Relaxed structures: NiCu3Al6

One point defect at a time was put into NiCu3Al6: Al vacancy (site 1 of 6); Cu vacancy (site 3 of 3). The perfect cell has 30 atoms. Its lattice was held, and the atoms relaxed.

A neutral Al vacancy (site 1 of 6) in NiCu3Al6 (P3m1), 30-atom cell, relaxed in r2SCAN (VASP):
{"group": "P31m", "cell": {"a": 7.083, "c": 9.831}, "sites": [["Al", "1a", 0, 0, 0.7593], ["Al", "2b", "1/3", "2/3", 0.248], ["Al", "2b", "1/3", "2/3", 0.756], ["Al", "3c", 0, 0.3122, 0.3902], ["Al", "3c", 0, 0.3339, 0.9002], ["Al", "3c", 0, 0.6655, 0.5685], ["Al", "3c", 0, 0.6737, 0.0607], ["Cu", "1a", 0, 0, 0.5086], ["Cu", "2b", "1/3", "2/3", 0.4979], ["Cu", "3c", 0, 0.335, 0.6486], ["Cu", "3c", 0, 0.3402, 0.1455], ["Ni", "1a", 0, 0, 0.9984], ["Ni", "2b", "1/3", "2/3", 0.0011]]}

A neutral Al vacancy (site 1 of 6) in NiCu3Al6 (P3m1), 30-atom cell, relaxed in PBEsol (VASP):
{"group": "P31m", "cell": {"a": 7.082, "c": 9.83}, "sites": [["Al", "1a", 0, 0, 0.76], ["Al", "2b", "1/3", "2/3", 0.2486], ["Al", "2b", "1/3", "2/3", 0.7562], ["Al", "3c", 0, 0.3086, 0.3887], ["Al", "3c", 0, 0.3342, 0.8995], ["Al", "3c", 0, 0.6647, 0.569], ["Al", "3c", 0, 0.6738, 0.062], ["Cu", "1a", 0, 0, 0.5103], ["Cu", "2b", "1/3", "2/3", 0.4984], ["Cu", "3c", 0, 0.3347, 0.6474], ["Cu", "3c", 0, 0.3399, 0.1447], ["Ni", "1a", 0, 0, 0.9993], ["Ni", "2b", "1/3", "2/3", 0.0018]]}

A neutral Cu vacancy (site 3 of 3) in NiCu3Al6 (P3m1), 30-atom cell, relaxed in r2SCAN (VASP):
{"group": "P31m", "cell": {"a": 7.083, "c": 9.831}, "sites": [["Al", "1a", 0, 0, 0.4055], ["Al", "1a", 0, 0, 0.8917], ["Al", "2b", "1/3", "2/3", 0.3937], ["Al", "2b", "1/3", "2/3", 0.8982], ["Al", "3c", 0, 0.313, 0.5812], ["Al", "3c", 0, 0.3325, 0.0543], ["Al", "3c", 0, 0.6668, 0.7542], ["Al", "3c", 0, 0.6675, 0.2457], ["Cu", "1a", 0, 0, 0.149], ["Cu", "2b", "1/3", "2/3", 0.147], ["Cu", "2b", "1/3", "2/3", 0.6467], ["Cu", "3c", 0, 0.6588, 0.4971], ["Ni", "3c", 0, 0.6661, 0.9983]]}

A neutral Cu vacancy (site 3 of 3) in NiCu3Al6 (P3m1), 30-atom cell, relaxed in PBEsol (VASP):
{"group": "P31m", "cell": {"a": 7.082, "c": 9.83}, "sites": [["Al", "1a", 0, 0, 0.405], ["Al", "1a", 0, 0, 0.8899], ["Al", "2b", "1/3", "2/3", 0.393], ["Al", "2b", "1/3", "2/3", 0.8975], ["Al", "3c", 0, 0.3109, 0.5826], ["Al", "3c", 0, 0.3324, 0.0541], ["Al", "3c", 0, 0.6656, 0.7546], ["Al", "3c", 0, 0.6677, 0.2461], ["Cu", "1a", 0, 0, 0.1478], ["Cu", "2b", "1/3", "2/3", 0.1461], ["Cu", "2b", "1/3", "2/3", 0.6455], ["Cu", "3c", 0, 0.6573, 0.498], ["Ni", "3c", 0, 0.6662, 0.9988]]}
